Relaxed point defects in SbMg2Cu3O6 (C2/m)

Each is one defect in a periodic cell, named by the atoms that it adds and removes. Nearby atoms may have rearranged, and its site needn't be the most stable one. Unless it was free, the lattice is the bulk crystal's, which may come from another functional.

Cu in place of one O atom (Cu25Mg16O47Sb8, charge -3), loosely relaxed in r2SCAN:
96
Lattice="-10.697 0 0.024 -5.3485 9.2708 0.012 3.594 0 -11.4733" pbc="T T T"
Sb -1.814 0.036 -11.422
Mg -7.152 6.205 -11.437
Sb -12.452 9.268 -11.373
O -0.071 0.024 -10.472
O -8.102 1.631 -10.454
O -2.579 1.591 -10.476
O -5.332 3.225 -10.494
O 0.01 3.184 -10.508
O -2.741 4.648 -10.511
O -8.113 4.67 -10.469
O -10.674 6.135 -10.474
O -5.342 6.154 -10.479
O -2.77 7.649 -10.461
O -8.024 7.812 -10.388
Cu -5.691 0.143 -9.406
Cu -5.291 2.473 -8.672
Cu -0.07 3.139 -8.66
Cu -2.605 4.578 -8.671
Cu 0.055 0.025 -8.642
Cu -7.899 1.47 -8.631
Cu -2.391 1.726 -8.598
Cu -8.063 4.674 -8.631
Cu -10.706 6.105 -8.626
Cu -5.362 6.165 -8.646
Cu -2.622 7.785 -8.641
Cu -8.067 7.815 -8.498
Cu -4.181 0.463 -7.862
O -7.986 1.442 -6.777
O -2.638 1.522 -6.751
O 0.001 3.114 -6.817
O -5.385 3.156 -6.841
O -7.953 4.612 -6.807
O -2.575 4.615 -6.831
O -10.733 6.064 -6.792
O -5.358 6.126 -6.823
O -2.633 7.779 -6.795
O -5.192 9.251 -6.813
O -8.048 7.752 -6.655
O -10.584 9.195 -6.318
Mg -0.863 1.492 -5.768
Mg -8.877 3.055 -5.794
Mg -3.559 3.059 -5.804
Sb -6.206 4.608 -5.81
Sb -0.87 4.587 -5.785
Mg -8.897 6.14 -5.764
Mg -3.533 6.16 -5.829
Mg -6.206 7.717 -5.769
Mg -6.2 1.536 -5.694
Mg -11.567 7.658 -5.656
Sb -14.215 9.248 -5.722
Sb -8.934 9.173 -5.106
O -1.72 3.131 -4.752
O -7.12 3.175 -4.756
O -4.495 4.686 -4.787
O -7.051 6.069 -4.756
O -4.317 7.709 -4.772
O -9.671 1.505 -4.74
O -9.859 4.53 -4.747
O -12.474 6.034 -4.734
O -4.57 1.862 -4.597
O -12.579 9.24 -4.613
O -6.644 9.234 -4.594
O -9.927 7.319 -4.534
Cu -9.752 1.5 -2.885
Cu -7.149 3.203 -2.915
Cu -1.788 3.207 -2.92
Cu -9.838 4.622 -2.9
Cu -4.455 4.682 -2.941
Cu -7.117 6.042 -2.921
Cu -12.487 6.061 -2.888
Cu -4.416 7.723 -2.923
Cu -7.259 0.019 -2.789
Cu -4.632 1.741 -2.818
Cu -10.032 7.498 -2.754
Cu -6.762 9.265 -2.807
O -7.189 3.2 -1.068
O -1.865 3.183 -1.081
O -9.799 4.688 -1.051
O -4.418 4.66 -1.083
O -7.234 6.134 -1.081
O -4.498 7.725 -1.085
O -1.702 0.01 -0.999
O -4.532 1.487 -1.016
O -9.839 1.55 -1.044
O -12.533 6.131 -1.034
O -9.933 7.809 -0.956
O -7.176 0.04 -0.923
Mg -5.376 3.131 -0.068
Mg -5.408 6.202 -0.056
Mg -2.705 1.558 -0.047
Mg -8.048 1.661 0.002
Mg -10.735 3.104 -0.022
Sb -2.715 4.648 -0.046
Sb -8.075 4.672 -0.026
Mg -13.408 7.686 -0.046
Mg -8.07 7.75 -0.03

Cu in place of one Mg atom (Cu25Mg15O48Sb8, charge -1), loosely relaxed in r2SCAN:
96
Lattice="-10.697 0 0.024 -5.3485 9.2708 0.012 3.594 0 -11.4733" pbc="T T T"
O -0.043 0 -10.447
O -8.011 1.4 -10.396
O -2.608 1.484 -10.439
O -5.178 3.155 -10.395
O 0.051 3.152 -10.44
O -2.698 4.648 -10.442
O -8.115 4.72 -10.396
O -10.65 6.129 -10.427
O -5.28 6.132 -10.424
O -7.961 7.789 -10.43
O -2.61 7.769 -10.441
O -10.732 9.261 -10.411
Cu 0.032 0.001 -8.606
Cu -8.024 1.398 -8.573
Cu -2.665 1.455 -8.599
Cu -5.267 3.206 -8.574
Cu 0.02 3.184 -8.605
Cu -2.659 4.636 -8.602
Cu -8.044 4.694 -8.572
Cu -10.669 6.096 -8.585
Cu -5.328 6.091 -8.588
Cu -8.009 7.8 -8.588
Cu -2.659 7.82 -8.6
Cu -10.677 9.264 -8.575
O -2.701 1.483 -6.753
O -0.023 3.149 -6.762
O -2.597 4.638 -6.756
O -2.7 7.785 -6.751
O -5.271 0 -6.742
O -8.044 1.484 -6.731
O -5.373 3.15 -6.734
O -7.944 4.636 -6.731
O -10.723 6.125 -6.738
O -5.372 6.121 -6.742
O -8.047 7.783 -6.74
O -5.269 9.268 -6.747
Mg -6.228 1.546 -5.717
Mg -0.879 1.546 -5.739
Mg -8.901 3.089 -5.716
Mg -3.553 3.09 -5.727
Sb -6.228 4.637 -5.716
Sb -0.877 4.636 -5.74
Mg -8.902 6.181 -5.716
Mg -3.553 6.181 -5.727
Mg -11.577 7.725 -5.709
Mg -6.227 7.725 -5.722
Sb -8.901 9.268 -5.714
Sb -3.553 9.269 -5.725
O -1.835 0 -4.713
O -9.761 1.485 -4.7
O -4.406 1.483 -4.702
O -7.082 3.15 -4.695
O -1.733 3.15 -4.724
O -9.858 4.635 -4.703
O -4.509 4.638 -4.701
O -12.431 6.12 -4.691
O -7.081 6.124 -4.695
O -9.757 7.783 -4.692
O -4.408 7.785 -4.703
O -12.533 9.268 -4.682
Cu -9.788 1.404 -2.858
Cu -4.446 1.454 -2.856
Cu -7.122 3.187 -2.852
Cu -1.838 3.206 -2.884
Cu -4.449 4.637 -2.854
Cu -9.757 4.695 -2.863
Cu -4.452 7.819 -2.854
Cu -7.125 9.265 -2.856
Cu -7.134 0.001 -2.848
Cu -12.476 6.089 -2.845
Cu -7.131 6.097 -2.847
Cu -9.796 7.802 -2.844
O -1.931 3.155 -1.064
O -7.065 0 -1.008
O -9.796 1.401 -1.035
O -4.501 1.485 -1.016
O -7.159 3.152 -1.017
O -4.409 4.648 -1.013
O -9.687 4.725 -1.04
O -12.525 6.133 -1.009
O -7.154 6.13 -1.005
O -9.844 7.789 -1.002
O -4.498 7.769 -1.013
O -7.073 9.262 -1.02
Sb -5.351 0.001 0.008
Sb -0.002 0.002 -0.003
Mg -8.042 1.558 0.018
Mg -2.662 1.557 -0.001
Cu -10.707 3.098 0.011
Mg -5.352 3.095 0.009
Sb -8.024 4.637 0.017
Sb -2.677 4.637 -0.001
Mg -10.699 6.163 0.02
Mg -5.352 6.183 0.009
Mg -13.378 7.725 0.025
Mg -8.021 7.725 0.016

Mg in place of one O atom (Cu24Mg17O47Sb8, charge +2), loosely relaxed in r2SCAN:
96
Lattice="-10.697 0 0.024 -5.3485 9.2708 0.012 3.594 0 -11.4733" pbc="T T T"
Sb -1.78 0.025 -11.262
O -5.403 0.016 -10.467
O -5.282 3.107 -10.461
O 0.052 3.165 -10.483
O -8.049 4.615 -10.455
O -2.7 4.609 -10.454
O -5.273 6.088 -10.465
O -2.606 7.76 -10.468
O -7.954 1.476 -10.447
O -10.631 6.118 -10.442
O -8.002 7.626 -10.416
O -5.247 9.218 -10.431
Cu -2.302 0.877 -8.848
Cu -5.856 3.116 -8.67
Cu -0.003 3.168 -8.654
Cu -2.426 5.139 -8.675
Cu -5.321 0.029 -8.63
Cu -7.958 1.454 -8.61
Cu -7.992 4.627 -8.62
Cu -10.66 6.103 -8.609
Cu -5.302 6.068 -8.633
Cu -8.062 7.641 -8.598
Cu -2.638 7.784 -8.628
Cu -5.204 9.229 -8.617
Mg -3.482 3.001 -7.923
O -2.716 1.454 -6.926
O -8.003 1.464 -6.766
O -5.262 3.143 -6.81
O -0.014 3.13 -6.817
O -2.596 4.535 -6.833
O -7.91 4.605 -6.782
O -10.71 6.103 -6.769
O -5.347 6.097 -6.797
O -8.043 7.754 -6.765
O -2.666 7.771 -6.784
O -5.23 9.244 -6.786
O -10.6 9.265 -6.771
Mg -0.841 1.519 -5.809
Sb -11.539 4.605 -5.752
Sb -6.207 4.637 -5.757
Mg -3.539 6.182 -5.772
Mg -6.207 7.717 -5.751
Mg -6.21 1.511 -5.724
Mg -8.868 3.063 -5.743
Mg -8.888 6.166 -5.701
Mg -11.561 7.706 -5.708
Sb -8.899 9.236 -5.747
Sb -14.219 9.253 -5.714
Mg -3.549 3.083 -5.238
O -1.83 0.031 -4.783
O -4.407 1.42 -4.674
O -9.737 1.477 -4.742
O -7.012 3.138 -4.73
O -1.658 3.109 -4.727
O -9.834 4.605 -4.731
O -4.512 4.693 -4.707
O -12.433 6.06 -4.745
O -7.06 6.108 -4.733
O -9.746 7.78 -4.684
O -4.391 7.769 -4.737
O -12.515 9.247 -4.674
Cu -1.763 0.029 -2.924
Cu -9.854 1.441 -2.905
Cu -7.055 3.135 -2.862
Cu -1.666 3.155 -2.873
Cu -9.778 4.59 -2.883
Cu -4.474 4.769 -2.872
Cu -12.475 6.044 -2.893
Cu -7.101 6.049 -2.887
Cu -4.446 7.803 -2.893
Cu -7.067 0.018 -2.819
Cu -4.525 1.348 -2.797
Cu -9.859 7.903 -2.817
O -9.912 1.479 -1.068
O -4.371 4.693 -1.053
O -12.514 6.104 -1.052
O -4.489 7.792 -1.051
O -7.066 9.258 -1.066
O -7.064 0.039 -0.957
O -7.137 3.094 -0.987
O -1.834 3.141 -1.046
O -9.721 4.608 -1.042
O -7.167 6.086 -1.047
O -9.899 7.86 -0.962
O -4.543 1.497 -0.948
Mg -8.141 1.523 -0.138
Mg -5.282 3.176 -0.127
Mg -8.039 7.713 -0.058
Mg -2.683 1.527 -0.03
Mg -10.721 3.079 -0.04
Sb -13.355 4.644 -0.003
Sb -8.018 4.614 -0.009
Mg -10.689 6.181 -0.049
Mg -5.34 6.199 -0.049
Mg -13.363 7.72 -0.016
Sb -5.373 9.255 -0.027

Mg in place of one O atom (Cu24Mg17O47Sb8, charge -2), loosely relaxed in r2SCAN:
96
Lattice="-10.697 0 0.024 -5.3485 9.2708 0.012 3.594 0 -11.4733" pbc="T T T"
Mg 0.967 1.526 -11.464
Sb -1.744 9.245 -11.454
Mg -7.1 6.205 -11.421
Mg -9.753 7.682 -11.418
Mg -4.427 7.749 -11.44
Sb -1.785 0.077 -11.288
O 0.097 3.15 -10.483
O -2.589 4.605 -10.465
O -5.241 6.087 -10.514
O -7.913 1.479 -10.408
O -5.242 2.979 -10.418
O -8.054 4.589 -10.374
O -10.621 6.091 -10.404
O -2.55 7.773 -10.397
O -10.722 9.256 -10.422
O -5.176 9.253 -10.375
O -8.019 7.609 -10.346
Mg -3.5 3.167 -9.46
Cu -2.198 1.246 -8.759
Cu -5.288 6.036 -8.676
Cu -5.329 0.026 -8.586
Cu 0.119 0.05 -8.589
Cu -7.98 1.436 -8.573
Cu -5.834 2.978 -8.615
Cu -0.214 3.037 -8.641
Cu -2.338 5.178 -8.644
Cu -10.631 6.112 -8.566
Cu -2.62 7.8 -8.574
Cu -8.018 4.613 -8.55
Cu -8.073 7.728 -8.546
O -5.439 3.119 -6.775
O -0.046 3.135 -6.766
O -2.581 4.682 -6.804
O -5.38 6.078 -6.806
O -2.701 1.399 -6.749
O -8.064 1.468 -6.729
O -7.972 4.62 -6.711
O -10.709 6.129 -6.722
O -8.071 7.743 -6.709
O -2.698 7.776 -6.74
O -10.639 9.245 -6.721
O -5.266 9.251 -6.742
Mg -3.559 3.052 -5.812
Mg -6.233 7.699 -5.764
Mg -6.236 1.523 -5.703
Mg -0.91 1.526 -5.745
Mg -8.923 3.077 -5.701
Sb -6.234 4.609 -5.725
Sb -0.896 4.624 -5.749
Mg -8.912 6.177 -5.66
Mg -3.562 6.165 -5.749
Mg -11.571 7.717 -5.684
Sb -3.564 9.249 -5.708
Sb -8.907 9.261 -5.687
O -4.494 4.606 -4.757
O -9.78 1.472 -4.705
O -4.432 1.498 -4.704
O -7.095 3.133 -4.682
O -1.773 3.141 -4.734
O -9.883 4.62 -4.696
O -12.437 6.117 -4.687
O -7.06 6.113 -4.722
O -4.421 7.751 -4.713
O -7.157 9.22 -4.685
O -12.551 9.255 -4.679
O -9.767 7.786 -4.632
Cu -9.878 1.426 -2.871
Cu -4.395 1.489 -2.854
Cu -6.898 2.835 -2.851
Cu -1.804 3.155 -2.876
Cu -10.073 4.638 -2.869
Cu -4.373 4.647 -2.911
Cu -6.926 6.354 -2.902
Cu -4.467 7.78 -2.854
Cu -12.478 6.106 -2.836
Cu -9.857 7.878 -2.765
Cu -12.506 9.175 -2.828
Cu -7.059 9.237 -2.846
O -10.076 4.665 -1.064
O -4.317 4.693 -1.072
O -6.998 6.449 -1.096
O -1.669 0.023 -1.018
O -9.894 1.468 -1.038
O -4.326 1.478 -1.036
O -6.862 2.66 -1.038
O -1.805 3.132 -1.025
O -12.529 6.117 -0.991
O -4.452 7.79 -1.004
O -12.479 9.126 -1.013
O -9.87 7.85 -0.917
Sb -8.033 4.711 -0.433
Mg -8.09 1.43 -0.192
Mg -5.181 3.113 -0.199
Mg -10.673 3.086 0.025
Sb -13.32 4.628 0.028
Mg -5.321 6.182 -0.009

Mg in place of one O atom (Cu24Mg17O47Sb8, charge -4), loosely relaxed in r2SCAN:
96
Lattice="-10.697 0 0.024 -5.3485 9.2708 0.012 3.594 0 -11.4733" pbc="T T T"
Mg -1.681 3.074 -11.404
Sb -1.836 0.023 -11.301
Mg 0.812 1.49 -11.276
Sb -9.74 4.655 -11.159
O -5.297 3.083 -10.523
O -5.246 6.071 -10.485
O -2.652 7.73 -10.507
O -10.82 9.266 -10.503
O -7.971 1.46 -10.446
O -7.744 4.648 -10.435
O -2.728 4.622 -10.438
O -10.76 6.382 -10.408
O -8.052 7.581 -10.444
O -5.281 9.019 -10.434
O -0.543 2.39 -9.863
Cu -3.368 1.221 -9.241
Cu 0.498 3.769 -8.823
Cu -2.536 7.593 -8.667
Cu -5.373 0.012 -8.63
Cu -7.77 1.701 -8.64
Cu -5.126 2.961 -8.617
Cu -7.78 4.644 -8.604
Cu -2.711 4.666 -8.585
Cu -5.268 6.1 -8.634
Cu -10.759 6.308 -8.574
Cu -8.113 7.821 -8.627
Cu -5.358 8.83 -8.626
Mg -1.207 1.81 -8.092
O -0.43 0.199 -6.961
O -0.079 3.177 -6.887
O -2.447 7.497 -6.856
O -5.242 0.033 -6.751
O -7.789 1.836 -6.842
O -7.876 4.721 -6.757
O -5.321 6.152 -6.785
O -8.08 7.808 -6.766
O -5.267 3.22 -6.737
O -2.575 4.617 -6.73
O -10.652 6.128 -6.728
O -2.632 1.603 -6.62
Sb 1.869 0.041 -6.048
Sb -3.524 0.063 -5.768
Mg -8.844 3.129 -5.776
Mg -6.209 7.795 -5.801
Mg -6.176 1.602 -5.708
Mg -3.518 3.131 -5.657
Sb -11.543 4.651 -5.737
Sb -6.163 4.675 -5.733
Mg -8.861 6.225 -5.724
Mg -3.499 6.225 -5.712
Mg -11.528 7.744 -5.687
Mg -0.863 1.532 -5.439
O -7.133 0.033 -4.781
O -9.802 4.644 -4.756
O -4.432 7.785 -4.792
O -4.384 1.516 -4.671
O -9.707 1.605 -4.743
O -7.024 3.226 -4.665
O -4.467 4.687 -4.654
O -7.042 6.17 -4.733
O -9.712 7.829 -4.691
O -1.683 3.217 -4.624
O -12.363 6.103 -4.638
O -7.2 9.226 -4.648
Cu -4.52 7.81 -2.968
Cu -9.79 1.515 -2.925
Cu -9.729 4.576 -2.918
Cu -7.08 6.079 -2.896
Cu -12.533 9.269 -2.933
Cu -4.376 1.532 -2.816
Cu -7.016 3.155 -2.825
Cu -1.832 3.187 -2.755
Cu -4.42 4.614 -2.783
Cu -12.494 5.974 -2.795
Cu -9.834 7.898 -2.847
Cu -7.212 9.245 -2.826
O -9.941 1.467 -1.089
O -9.687 4.588 -1.092
O -7.17 6.049 -1.062
O -4.577 7.779 -1.125
O -12.549 9.229 -1.107
O -4.441 1.546 -0.996
O -7.1 3.057 -0.971
O -12.552 6.029 -0.957
O -9.924 7.8 -1.02
O -7.136 9.252 -1.008
O -1.882 3.09 -0.91
O -4.4 4.605 -0.933
Mg -8.14 1.477 -0.181
Mg -13.401 7.709 -0.069
Mg -8.063 7.656 -0.088
Mg -10.73 3.067 -0.036
Sb -8.013 4.571 0.002
Mg -10.684 6.175 -0.047
Mg -5.344 6.163 -0.038
Sb -5.421 9.233 -0.038

Mg in place of one O atom (Cu24Mg17O47Sb8, charge +1, atomic moments summing to 0.7 μB), loosely relaxed in r2SCAN:
96
Lattice="-10.697 0 0.024 -5.3485 9.2708 0.012 3.594 0 -11.4733" pbc="T T T"
Sb -1.786 0.031 -11.255
O -5.405 0.01 -10.471
O -7.949 1.477 -10.453
O -5.302 3.114 -10.486
O 0.061 3.163 -10.484
O -8.046 4.611 -10.457
O -2.7 4.634 -10.474
O -5.276 6.093 -10.468
O -2.601 7.758 -10.472
O -10.635 6.117 -10.445
O -8.015 7.603 -10.415
O -5.219 9.217 -10.432
Cu -2.301 0.963 -8.881
Cu -5.852 3.09 -8.678
Cu -0.012 3.146 -8.65
Cu -2.438 5.167 -8.679
Cu -5.325 0.04 -8.628
Cu -7.957 1.458 -8.613
Cu -7.991 4.62 -8.62
Cu -10.661 6.108 -8.609
Cu -5.297 6.078 -8.634
Cu -8.061 7.668 -8.597
Cu -2.634 7.784 -8.63
Cu -5.208 9.246 -8.618
Mg -3.462 2.987 -7.917
O -2.708 1.45 -6.871
O -8.007 1.465 -6.769
O -5.267 3.143 -6.801
O -0.009 3.127 -6.808
O -2.597 4.544 -6.82
O -7.916 4.604 -6.781
O -10.706 6.105 -6.768
O -5.349 6.1 -6.795
O -8.041 7.746 -6.761
O -2.667 7.769 -6.785
O -5.232 9.244 -6.786
O -10.609 9.257 -6.765
Mg -0.85 1.516 -5.807
Sb -6.207 4.632 -5.76
Sb -0.845 4.605 -5.776
Mg -3.539 6.177 -5.775
Mg -6.209 7.713 -5.755
Mg -6.208 1.511 -5.731
Mg -8.872 3.064 -5.744
Mg -8.887 6.167 -5.707
Mg -11.557 7.705 -5.712
Sb -8.895 9.238 -5.745
Sb -14.223 9.252 -5.719
Mg -3.549 3.078 -5.237
O -1.816 0.009 -4.767
O -4.423 1.423 -4.663
O -9.738 1.475 -4.742
O -7.024 3.133 -4.728
O -1.656 3.108 -4.716
O -9.832 4.608 -4.732
O -4.51 4.694 -4.701
O -12.431 6.069 -4.742
O -7.061 6.104 -4.735
O -9.746 7.774 -4.682
O -4.391 7.765 -4.74
O -12.52 9.246 -4.685
Cu -1.743 0.013 -2.918
Cu -9.851 1.441 -2.906
Cu -7.059 3.118 -2.862
Cu -1.666 3.148 -2.868
Cu -9.778 4.595 -2.888
Cu -4.468 4.769 -2.867
Cu -12.479 6.055 -2.891
Cu -7.1 6.05 -2.892
Cu -4.446 7.793 -2.896
Cu -7.084 0.009 -2.832
Cu -4.528 1.37 -2.798
Cu -9.862 7.894 -2.816
O -9.905 1.476 -1.069
O -9.724 4.617 -1.05
O -12.516 6.099 -1.051
O -7.173 6.091 -1.055
O -4.491 7.785 -1.054
O -7.06 9.256 -1.064
O -7.08 0.027 -0.979
O -4.528 1.508 -0.96
O -7.135 3.091 -0.989
O -1.828 3.141 -1.043
O -4.371 4.684 -1.047
O -9.899 7.86 -0.961
Mg -8.129 1.52 -0.125
Mg -5.287 3.165 -0.103
Mg -5.343 6.196 -0.052
Mg -8.04 7.712 -0.056
Mg -2.682 1.525 -0.03
Mg -10.717 3.08 -0.046
Sb -13.354 4.642 0.004
Sb -8.02 4.614 -0.007
Mg -10.689 6.183 -0.044
Mg -13.361 7.719 -0.015
Sb -5.367 9.252 -0.026

Mg in place of one O atom (Cu24Mg17O47Sb8, charge -1, atomic moments summing to 0.7 μB), loosely relaxed in r2SCAN:
96
Lattice="-10.697 0 0.024 -5.3485 9.2708 0.012 3.594 0 -11.4733" pbc="T T T"
Mg 0.953 1.525 -11.466
Sb -1.76 9.246 -11.458
Mg -7.108 6.208 -11.43
Mg -9.762 7.692 -11.422
Mg -4.436 7.748 -11.443
Sb -1.783 0.066 -11.276
O 0.078 3.145 -10.477
O -5.261 6.101 -10.504
O -7.935 1.474 -10.408
O -5.265 2.961 -10.401
O -8.066 4.596 -10.383
O -2.566 4.568 -10.432
O -10.62 6.097 -10.404
O -8.011 7.637 -10.353
O -2.566 7.771 -10.399
O -10.734 9.258 -10.425
O -5.215 9.253 -10.375
Mg -3.527 3.135 -9.474
Cu -2.316 1.086 -8.774
Cu -5.302 6.051 -8.668
Cu -5.319 0.033 -8.592
Cu 0.119 0.011 -8.583
Cu -7.986 1.435 -8.571
Cu -5.841 2.977 -8.599
Cu -0.087 3.124 -8.637
Cu -8.019 4.618 -8.556
Cu -2.316 5.109 -8.627
Cu -10.625 6.112 -8.566
Cu -2.621 7.792 -8.573
Cu -8.065 7.708 -8.548
O -2.685 1.408 -6.807
O -5.422 3.123 -6.77
O -0.035 3.141 -6.78
O -2.568 4.676 -6.799
O -5.372 6.081 -6.8
O -8.05 1.465 -6.727
O -7.96 4.623 -6.717
O -10.701 6.128 -6.721
O -8.063 7.749 -6.713
O -2.685 7.779 -6.737
O -5.253 9.25 -6.74
O -10.619 9.253 -6.726
Mg -0.893 1.529 -5.757
Mg -3.548 3.058 -5.805
Mg -6.221 7.703 -5.756
Mg -6.224 1.527 -5.697
Mg -8.904 3.078 -5.701
Sb -6.229 4.614 -5.723
Sb -0.882 4.628 -5.744
Mg -8.901 6.175 -5.655
Mg -3.552 6.17 -5.746
Mg -11.563 7.72 -5.679
Sb -14.244 9.251 -5.676
Sb -8.894 9.269 -5.703
O -4.486 4.609 -4.76
O -9.773 1.477 -4.711
O -4.397 1.494 -4.709
O -7.078 3.135 -4.681
O -1.757 3.138 -4.746
O -9.874 4.613 -4.7
O -12.427 6.111 -4.685
O -7.052 6.119 -4.72
O -4.411 7.758 -4.707
O -7.164 9.246 -4.7
O -12.534 9.258 -4.663
O -9.752 7.801 -4.641
Cu -9.897 1.432 -2.879
Cu -6.902 2.844 -2.851
Cu -1.797 3.158 -2.884
Cu -10.067 4.624 -2.872
Cu -4.377 4.67 -2.917
Cu -6.932 6.338 -2.898
Cu -4.47 7.785 -2.852
Cu -7.088 9.255 -2.852
Cu -4.413 1.446 -2.846
Cu -12.475 6.084 -2.835
Cu -9.854 7.911 -2.771
Cu -12.451 9.209 -2.808
O -10.074 4.663 -1.067
O -4.326 4.704 -1.078
O -7.013 6.43 -1.092
O -1.689 0.019 -1.02
O -9.917 1.469 -1.046
O -4.373 1.457 -1.01
O -6.885 2.675 -1.035
O -1.83 3.132 -1.031
O -12.533 6.123 -0.991
O -4.458 7.794 -1.005
O -12.443 9.157 -0.976
O -9.883 7.865 -0.918
Sb -8.055 4.715 -0.413
Mg -8.121 1.438 -0.206
Mg -5.189 3.131 -0.228
Mg -10.692 3.081 0.024
Sb -13.335 4.631 0.021
Mg -5.329 6.181 0.001

Mg in place of one O atom (Cu24Mg17O47Sb8, charge -3, atomic moments summing to 0.8 μB), loosely relaxed in r2SCAN:
96
Lattice="-10.697 0 0.024 -5.3485 9.2708 0.012 3.594 0 -11.4733" pbc="T T T"
Mg -1.69 3.095 -11.409
Sb -1.849 0.018 -11.295
Mg 0.799 1.497 -11.278
Sb -9.747 4.662 -11.165
O -5.459 0.023 -10.511
O -5.27 3.068 -10.501
O -5.251 6.078 -10.484
O -2.659 7.748 -10.501
O -7.982 1.468 -10.442
O -2.73 4.627 -10.429
O -7.752 4.655 -10.434
O -10.758 6.391 -10.403
O -8.045 7.602 -10.443
O -5.329 9.03 -10.443
O -0.584 2.393 -9.86
Cu -3.311 1.128 -9.323
Cu 0.484 3.772 -8.833
Cu -2.545 7.597 -8.662
Cu -5.376 0.033 -8.634
Cu -7.782 1.699 -8.635
Cu -5.163 2.988 -8.618
Cu -7.79 4.654 -8.603
Cu -2.692 4.696 -8.582
Cu -5.271 6.106 -8.633
Cu -10.753 6.302 -8.57
Cu -8.106 7.768 -8.617
Cu -5.362 8.809 -8.629
Mg -1.156 1.801 -8.075
O -0.423 0.192 -6.965
O -0.071 3.177 -6.89
O -2.444 7.497 -6.854
O -5.231 0.037 -6.769
O -7.784 1.824 -6.839
O -7.868 4.715 -6.756
O -5.316 6.148 -6.787
O -8.078 7.802 -6.765
O -2.654 1.589 -6.692
O -5.259 3.21 -6.747
O -2.566 4.613 -6.735
O -10.646 6.121 -6.726
Sb -8.819 0.034 -6.006
Sb -3.519 0.062 -5.773
Mg -8.836 3.125 -5.773
Mg -6.202 7.79 -5.794
Mg -6.169 1.597 -5.706
Mg -3.51 3.121 -5.668
Sb -11.538 4.646 -5.73
Sb -6.156 4.673 -5.737
Mg -8.856 6.217 -5.713
Mg -3.494 6.22 -5.708
Mg -11.523 7.736 -5.687
Mg -0.853 1.529 -5.44
O -7.118 0.027 -4.772
O -4.426 7.78 -4.783
O -4.368 1.51 -4.668
O -9.699 1.602 -4.74
O -7.007 3.222 -4.671
O -9.801 4.635 -4.749
O -4.464 4.674 -4.661
O -7.032 6.164 -4.728
O -9.708 7.834 -4.695
O -7.201 9.237 -4.655
O -1.685 3.201 -4.633
O -12.361 6.096 -4.636
Cu -4.514 7.819 -2.961
Cu -7.14 0.003 -2.933
Cu -9.799 1.516 -2.925
Cu -9.728 4.564 -2.91
Cu -7.068 6.074 -2.89
Cu -4.421 1.481 -2.804
Cu -7.003 3.167 -2.83
Cu -1.834 3.185 -2.76
Cu -4.425 4.621 -2.787
Cu -12.5 5.97 -2.794
Cu -9.847 7.92 -2.847
Cu -7.216 9.254 -2.827
O -9.953 1.476 -1.089
O -9.686 4.582 -1.079
O -7.173 6.058 -1.054
O -4.569 7.802 -1.115
O -12.505 9.242 -1.081
O -4.503 1.507 -0.963
O -7.102 3.071 -0.974
O -12.557 6.037 -0.954
O -9.945 7.821 -1.015
O -7.145 9.263 -1.005
O -1.902 3.089 -0.913
O -4.404 4.613 -0.936
Mg -8.152 1.493 -0.224
Mg -10.688 6.174 -0.054
Mg -13.407 7.715 -0.069
Mg -8.072 7.667 -0.091
Mg -10.739 3.073 -0.031
Sb -8.015 4.579 0.006
Mg -5.346 6.177 -0.035
Sb -5.425 9.248 -0.034

Mg in place of one Cu atom (Cu23Mg17O48Sb8, charge +1), loosely relaxed in r2SCAN:
96
Lattice="-10.697 0 0.024 -5.3485 9.2708 0.012 3.594 0 -11.4733" pbc="T T T"
O -5.393 0.002 -10.418
O -0.031 0 -10.44
O -7.952 1.492 -10.431
O -2.604 1.48 -10.432
O 0.086 3.143 -10.429
O -5.29 3.152 -10.428
O -8.055 4.615 -10.415
O -2.71 4.635 -10.43
O -10.626 6.115 -10.412
O -5.279 6.119 -10.427
O -7.949 7.78 -10.42
O -2.608 7.794 -10.429
Cu -2.655 1.442 -8.594
Mg -7.984 1.852 -8.581
Cu -5.318 3.209 -8.593
Cu 0.012 3.21 -8.596
Cu -8.002 4.666 -8.582
Cu -2.654 4.652 -8.594
Cu -10.689 6.099 -8.575
Cu -5.32 6.102 -8.589
Cu -7.998 7.814 -8.582
Cu -2.656 7.778 -8.594
Cu -10.649 9.24 -8.572
Cu -5.355 9.234 -8.592
O 0.086 0.001 -6.77
O -2.705 1.48 -6.756
O -5.394 3.142 -6.759
O -0.018 3.151 -6.761
O -2.599 4.635 -6.758
O -5.38 6.115 -6.751
O -2.701 7.793 -6.759
O -5.277 0 -6.748
O -8.052 1.491 -6.732
O -7.949 4.614 -6.749
O -10.727 6.118 -6.737
O -8.054 7.779 -6.745
Mg -6.231 1.538 -5.675
Mg -0.886 1.541 -5.732
Mg -3.554 3.084 -5.727
Sb -6.229 4.635 -5.714
Sb -0.885 4.637 -5.729
Mg -8.91 6.182 -5.709
Mg -3.558 6.178 -5.722
Mg -11.58 7.722 -5.702
Mg -6.233 7.722 -5.718
Sb -8.904 9.266 -5.712
Sb -3.557 9.266 -5.715
Mg -8.911 3.087 -5.649
O -9.77 1.473 -4.686
O -4.409 1.483 -4.702
O -1.734 3.149 -4.715
O -7.079 3.155 -4.685
O -9.866 4.641 -4.688
O -4.514 4.626 -4.705
O -12.437 6.119 -4.684
O -7.092 6.114 -4.701
O -9.761 7.787 -4.69
O -4.414 7.779 -4.705
O -12.543 9.261 -4.678
O -7.187 9.265 -4.701
Cu -4.451 1.446 -2.857
Cu -1.787 3.2 -2.874
Cu -4.451 4.629 -2.857
Cu -7.124 6.087 -2.853
Cu -4.451 7.802 -2.857
Cu -7.122 9.252 -2.857
Cu -9.799 1.427 -2.845
Cu -7.114 3.201 -2.841
Cu -9.798 4.655 -2.846
Cu -12.478 6.087 -2.838
Cu -9.798 7.826 -2.845
Cu -12.477 9.25 -2.833
O -9.828 1.473 -1.004
O -4.493 1.484 -1.013
O -7.167 3.15 -0.999
O -1.823 3.155 -1.029
O -9.733 4.641 -1.004
O -4.388 4.627 -1.009
O -12.508 6.114 -0.99
O -7.162 6.12 -1.007
O -9.837 7.787 -1.001
O -4.487 7.779 -1.01
O -12.411 9.265 -0.99
O -7.057 9.264 -1.013
Mg -8.015 1.542 0.016
Mg -2.672 1.539 -0.037
Mg -10.688 3.088 -0.043
Mg -5.347 3.084 0.013
Sb -8.017 4.639 0.014
Sb -2.673 4.635 0
Mg -10.689 6.183 0.017
Mg -5.345 6.179 0.007
Mg -13.366 7.722 0.028
Mg -8.019 7.723 0.011
Sb -10.694 9.268 0.021
Sb -5.345 9.265 0.001
